Relaxed surfaces of KMg6AlGe3O14FH (P-1)

Miller indices refer to the conventional cell with roughly a = 5.3 Å, b = 9.2 Å, c = 13.0 Å, alpha = 90.0°, beta = 82.2°, gamma = 90.0°. A slab's termination, or an adsorbate's site, needn't be the most stable one. Unless it was free, the lattice is the bulk crystal's, which may come from another functional.

A (1-10) slab (6 Al, 6 F, 18 Ge, 6 H, 6 K, 36 Mg and 84 O atoms), relaxed in r2SCAN with the first 60 atoms held:
162
Lattice="10.6181 0 0 0.9002 13.0967 0 0 0 29.1017" pbc="T T F"
O 8.475 2.297 12.04
O 3.265 2.371 12.035
K 0.095 0.574 12.184
K 5.208 0.475 12.349
O 2.938 11.775 12.498
O 8.346 11.849 12.493
H 0.951 10.325 12.628
F 6.214 9.31 12.774
O 0.877 9.378 12.773
Mg 7.962 8.334 12.903
Mg 2.679 8.387 12.853
O 4.434 7.172 13.036
O 9.73 7.157 13.035
Mg 0.929 5.953 13.161
Mg 6.185 5.97 13.172
O 2.642 4.885 13.309
O 7.995 4.884 13.271
Al 2.68 3.156 13.495
Ge 7.965 3.164 13.477
O 6.364 2.562 13.834
O 1.09 2.501 13.885
Ge 3.559 11.346 14.055
Ge 8.815 11.359 14.127
O 3.543 9.613 14.291
O 8.844 9.625 14.289
O 10.454 12.021 14.312
O 5.105 12.052 14.331
Mg 5.323 8.546 14.443
Mg 10.621 8.53 14.401
O 7.094 7.325 14.542
O 1.761 7.345 14.56
Mg 3.531 6.124 14.658
Mg 8.852 6.14 14.701
O 3.75 2.618 14.771
O 9.019 2.649 14.789
O 10.629 5.045 14.813
O 5.311 5.057 14.81
Ge 5.296 3.324 15.047
Ge 10.658 3.311 14.975
O 7.764 12.169 15.217
O 2.491 12.107 15.268
Ge 0.889 11.506 15.624
Al 6.175 11.514 15.606
O 0.86 9.786 15.831
O 6.213 9.785 15.793
Mg 2.67 8.7 15.929
Mg 7.925 8.717 15.941
O 4.421 7.498 16.065
O 9.743 7.513 16.067
Mg 0.893 6.336 16.199
Mg 6.176 6.283 16.248
O 7.977 5.292 16.329
F 2.641 5.359 16.328
H 7.904 4.345 16.474
O 0.509 2.821 16.609
O 5.916 2.895 16.604
K 2.746 1.098 16.753
K 7.86 0.999 16.918
O 5.59 12.299 17.067
O 10.997 12.373 17.062
H 9.336 7.818 6.542
O 9.946 7.368 7.126
K 3.37 11.512 7.219
F 4.597 7.292 7.302
O 0.849 10.376 7.656
O 5.639 10.348 7.83
Mg 0.771 8.323 7.972
Mg 5.959 8.321 8.087
Mg 9.122 6.086 8.396
Mg 3.733 6.024 8.494
O 5.286 4.647 8.622
O 10.487 4.619 8.64
O 2.009 6.937 8.612
O 7.337 6.979 8.557
Al 10.475 3.049 9.199
O 9.055 2.111 9.297
Ge 0.925 10.749 9.348
O 3.788 2.277 9.363
Ge 6.139 10.758 9.444
Ge 5.147 3.318 9.669
O 7.73 11.519 9.691
O 2.423 11.559 9.717
Mg 0.91 5.807 9.929
Mg 6.324 5.898 9.881
O 0.959 9.082 9.897
O 1.054 2.157 10.047
O 6.36 9.086 9.962
O 6.368 2.142 10.098
O 9.73 6.89 10.14
Mg 2.692 8.03 10.095
Mg 8.045 8.021 10.066
O 2.546 4.592 10.221
O 4.458 6.836 10.17
O 7.876 4.555 10.286
Ge 7.954 2.831 10.409
O 10.39 11.629 10.421
Ge 2.562 2.87 10.493
O 5.08 11.673 10.478
Ge 8.821 11.05 10.969
Al 3.52 11.052 10.988
O 5.133 4.288 11.345
O 3.597 9.328 11.256
O 8.879 9.336 11.295
Mg 5.289 8.212 11.397
Mg 10.635 8.192 11.399
Mg 3.456 5.77 11.632
Mg 8.886 5.777 11.618
O 7.084 6.936 11.576
O 1.783 6.99 11.583
F 10.625 4.792 11.713
H 5.105 3.583 12.01
H 3.747 11.087 17.09
F 8.848 9.878 17.388
O 1.771 7.734 17.526
O 7.071 7.68 17.519
Mg 5.398 8.899 17.469
Mg 10.587 8.893 17.484
Mg 3.566 6.458 17.704
Mg 8.838 6.478 17.703
O 5.258 5.342 17.846
O 10.594 5.334 17.806
O 3.721 10.382 17.756
Al 5.335 3.618 18.114
Ge 10.652 3.62 18.133
O 3.775 2.997 18.623
Ge 6.292 11.799 18.608
O 9.082 3.041 18.68
Ge 0.9 11.839 18.693
O 0.978 10.115 18.816
O 4.397 7.834 18.932
O 6.308 10.078 18.881
Mg 0.81 6.649 19.036
Mg 6.163 6.64 19.007
O 9.743 7.78 18.962
O 2.486 12.528 19.004
O 2.494 5.584 19.14
O 7.801 12.513 19.055
O 7.896 5.588 19.205
Mg 2.53 8.771 19.22
Mg 7.945 8.862 19.172
O 6.432 3.111 19.384
O 1.125 3.151 19.411
Ge 3.707 11.352 19.432
Ge 2.716 3.912 19.658
O 5.066 12.393 19.739
Ge 7.93 3.921 19.754
O 10.417 12.559 19.804
Al 8.997 11.621 19.903
O 1.517 7.691 20.545
O 6.846 7.733 20.489
O 3.568 10.023 20.479
O 8.985 10.051 20.461
Mg 5.122 8.646 20.608
Mg 10.35 8.584 20.706
Mg 2.895 6.349 21.015
Mg 8.083 6.347 21.129
O 3.216 4.322 21.272
O 8.006 4.294 21.445
F 4.258 7.378 21.799
K 5.485 3.158 21.882
O 9.526 7.301 21.975
H 10.137 6.851 22.558

A (1-10) slab (10 Al, 10 F, 30 Ge, 10 H, 10 K, 60 Mg and 140 O atoms), relaxed in r2SCAN with the first 60 atoms held:
270
Lattice="10.6181 0 0 0.9002 13.0967 0 0 0 38.2394" pbc="T T F"
O 0.509 2.821 16.609
O 5.916 2.895 16.604
K 2.746 1.098 16.753
K 7.86 0.999 16.918
O 5.59 12.299 17.067
O 10.997 12.373 17.062
H 3.602 10.849 17.197
F 8.865 9.835 17.343
O 3.529 9.903 17.342
Mg 5.33 8.911 17.422
Mg 10.614 8.859 17.471
O 1.764 7.682 17.604
O 7.086 7.696 17.605
Mg 3.581 6.478 17.73
Mg 8.836 6.494 17.741
O 10.646 5.409 17.839
O 5.294 5.409 17.877
Ge 10.617 3.689 18.046
Al 5.331 3.68 18.064
O 9.016 3.087 18.402
O 3.742 3.025 18.454
Ge 6.21 11.87 18.623
Ge 0.849 11.884 18.696
O 0.877 10.15 18.858
O 6.195 10.137 18.86
O 2.487 12.545 18.881
O 7.756 12.576 18.9
Mg 2.654 9.055 18.97
Mg 7.975 9.071 19.012
O 9.745 7.85 19.111
O 4.412 7.869 19.129
Mg 6.183 6.648 19.227
O 6.401 3.143 19.34
Mg 0.885 6.664 19.27
O 1.053 3.174 19.358
O 2.663 5.569 19.382
O 7.963 5.582 19.379
Ge 2.691 3.835 19.544
Ge 7.947 3.848 19.616
O 5.142 12.632 19.837
O 10.416 12.693 19.785
Ge 3.541 12.03 20.193
Al 8.827 12.038 20.175
O 3.511 10.31 20.4
O 8.864 10.31 20.362
Mg 5.322 9.224 20.498
Mg 10.577 9.241 20.51
O 1.776 8.037 20.636
O 7.072 8.023 20.634
Mg 8.827 6.808 20.817
Mg 3.544 6.86 20.768
O 10.629 5.816 20.898
F 5.293 5.884 20.896
H 10.556 4.87 21.043
O 3.16 3.345 21.178
O 8.568 3.419 21.173
K 5.398 1.623 21.322
K 10.511 1.524 21.487
O 8.241 12.824 21.636
O 3.031 12.898 21.63
H 9.349 7.965 6.568
O 9.931 7.472 7.144
K 3.425 11.556 7.222
F 4.576 7.241 7.342
O 0.952 10.36 7.632
O 5.641 10.298 7.825
Mg 0.819 8.338 7.971
Mg 5.925 8.287 8.123
Mg 9.105 6.176 8.384
Mg 3.703 5.985 8.548
O 10.425 4.704 8.566
O 2.006 6.947 8.644
O 7.319 6.987 8.599
O 5.259 4.625 8.663
Al 10.367 3.097 8.989
O 8.941 2.184 9.162
Ge 0.985 10.748 9.319
O 3.754 2.244 9.357
Ge 6.154 10.731 9.426
O 7.752 11.487 9.624
O 0.987 2.175 9.706
Ge 5.093 3.29 9.702
O 2.467 11.566 9.719
Mg 0.876 5.821 9.924
Mg 6.303 5.887 9.911
O 0.979 9.101 9.918
O 6.35 9.081 10.003
O 6.335 2.129 10.122
Mg 2.702 8.021 10.141
Mg 8.035 8.031 10.112
O 2.519 4.605 10.156
O 4.458 6.823 10.214
O 9.725 6.913 10.172
O 7.832 4.576 10.328
O 10.414 11.657 10.309
Ge 2.43 2.872 10.354
Ge 7.916 2.852 10.375
O 5.103 11.659 10.452
Ge 8.87 11.061 10.893
Al 3.551 11.042 10.993
O 3.611 9.323 11.3
O 8.908 9.364 11.307
O 5.043 4.211 11.363
Mg 10.659 8.216 11.434
Mg 5.298 8.205 11.457
Mg 8.871 5.788 11.64
O 1.789 6.996 11.623
O 7.102 6.974 11.63
F 10.617 4.808 11.71
Mg 3.463 5.73 11.659
O 2.819 2.262 11.93
K 0.17 0.568 11.955
O 8.492 2.318 11.98
H 5.304 3.591 12.063
K 5.105 0.399 12.193
O 8.475 11.928 12.388
O 3 11.824 12.476
H 0.981 10.345 12.683
Mg 2.688 8.393 12.93
F 6.23 9.32 12.878
O 0.912 9.405 12.859
Mg 7.999 8.386 12.96
O 4.471 7.118 13.094
O 9.738 7.168 13.098
Mg 0.922 5.938 13.153
O 2.648 4.838 13.297
O 7.971 4.879 13.285
Mg 6.26 6.078 13.268
Ge 7.965 3.151 13.438
Al 2.588 3.103 13.453
O 6.322 2.595 13.731
O 1.02 2.461 13.917
Ge 3.571 11.357 14.043
Ge 8.841 11.397 14.042
O 3.559 9.624 14.315
O 8.858 9.668 14.297
O 10.48 12.043 14.293
O 5.116 12.061 14.323
Mg 10.628 8.537 14.435
Mg 5.326 8.564 14.497
O 1.78 7.332 14.594
O 7.116 7.343 14.603
O 3.76 2.571 14.661
Mg 3.531 6.099 14.661
Mg 8.871 6.149 14.722
O 8.962 2.652 14.798
O 5.32 5.031 14.777
O 10.621 5.033 14.816
Ge 5.285 3.294 15.027
Ge 10.61 3.3 14.99
O 7.768 12.193 15.133
O 2.499 12.104 15.263
Ge 0.891 11.513 15.615
Al 6.196 11.532 15.592
O 0.864 9.794 15.849
O 6.224 9.806 15.818
Mg 2.667 8.702 15.945
Mg 7.933 8.741 15.954
O 4.43 7.494 16.08
O 9.751 7.517 16.084
Mg 0.902 6.331 16.205
F 2.653 5.339 16.334
O 7.978 5.287 16.335
Mg 6.184 6.285 16.267
H 7.911 4.339 16.469
H 6.247 11.38 21.771
F 0.887 10.379 21.906
O 6.179 10.431 21.905
Mg 2.638 9.388 22.034
Mg 7.973 9.434 21.973
O 4.407 8.202 22.155
O 9.728 8.225 22.159
Mg 0.872 7.017 22.295
Mg 6.224 6.978 22.285
O 2.675 5.924 22.39
O 7.934 5.913 22.421
Ge 2.648 4.206 22.624
Al 7.962 4.187 22.647
O 1.041 3.615 22.977
O 6.389 3.526 23.106
Ge 3.548 12.419 23.249
Ge 8.872 12.424 23.213
O 3.536 10.686 23.423
O 5.196 13.067 23.442
Mg 5.286 9.57 23.517
O 8.837 10.688 23.463
O 9.498 0.051 23.579
O 1.76 8.387 23.646
O 7.041 8.376 23.636
Mg 10.627 9.62 23.578
Mg 8.832 7.155 23.743
Mg 3.53 7.182 23.804
O 3.678 3.675 23.946
O 9.041 3.658 23.917
O 5.3 6.05 23.943
O 10.599 6.095 23.925
Ge 5.317 4.321 24.197
Ge 10.587 4.362 24.197
O 1.619 0.161 24.322
O 6.935 0.027 24.508
Al 0.951 12.616 24.787
Ge 6.193 12.568 24.801
O 0.891 10.881 24.943
Mg 7.897 9.641 24.971
O 6.187 10.839 24.955
O 4.42 8.55 25.141
O 9.687 8.6 25.146
Mg 2.618 9.781 25.086
Mg 0.851 7.326 25.309
Mg 6.159 7.333 25.279
O 2.627 6.314 25.381
F 7.927 6.399 25.361
H 2.558 5.373 25.557
O 0.539 3.894 25.764
O 5.682 3.79 25.851
K 8.152 2.222 26.047
H 8.852 12.127 26.177
O 4.765 0.304 26.259
O 10.439 0.36 26.31
K 2.47 2.054 26.284
F 3.541 10.91 26.53
O 1.751 8.722 26.616
O 7.056 8.744 26.609
Mg 5.287 9.931 26.599
Mg 10.694 9.988 26.58
Mg 3.499 7.502 26.806
Mg 8.86 7.513 26.782
O 5.249 6.354 26.932
O 10.547 6.396 26.94
O 9.115 11.507 26.877
Al 10.606 4.676 27.247
Ge 5.288 4.658 27.347
O 9.054 4.059 27.788
O 3.744 4.062 27.931
O 6.326 11.143 27.911
Ge 1.11 12.847 27.885
Ge 6.242 12.866 27.865
O 9.7 8.895 28.025
O 6.923 0.493 28.117
Mg 0.837 7.698 28.098
Mg 6.123 7.688 28.128
O 4.433 8.806 28.067
O 1.021 11.114 28.083
O 7.808 6.637 28.236
O 2.56 6.618 28.321
Mg 7.855 9.832 28.328
Mg 2.663 9.898 28.315
O 1.652 0.447 28.534
O 1.073 4.152 28.52
Ge 9.065 12.429 28.537
O 6.406 4.232 28.615
Ge 8.004 4.988 28.813
O 9.504 0.378 28.883
Ge 2.555 4.971 28.921
O 4.317 0.438 29.077
Al 3.791 12.621 29.25
O 6.839 8.732 29.64
O 1.534 8.772 29.595
O 8.899 11.094 29.576
Mg 10.454 9.734 29.691
O 3.733 11.015 29.674
Mg 5.053 9.542 29.855
Mg 8.233 7.432 30.116
Mg 2.721 7.381 30.269
O 8.517 5.421 30.415
O 2.588 5.359 30.608
F 9.582 8.478 30.897
K 10.733 4.163 31.017
O 4.227 8.247 31.095
H 4.809 7.754 31.671
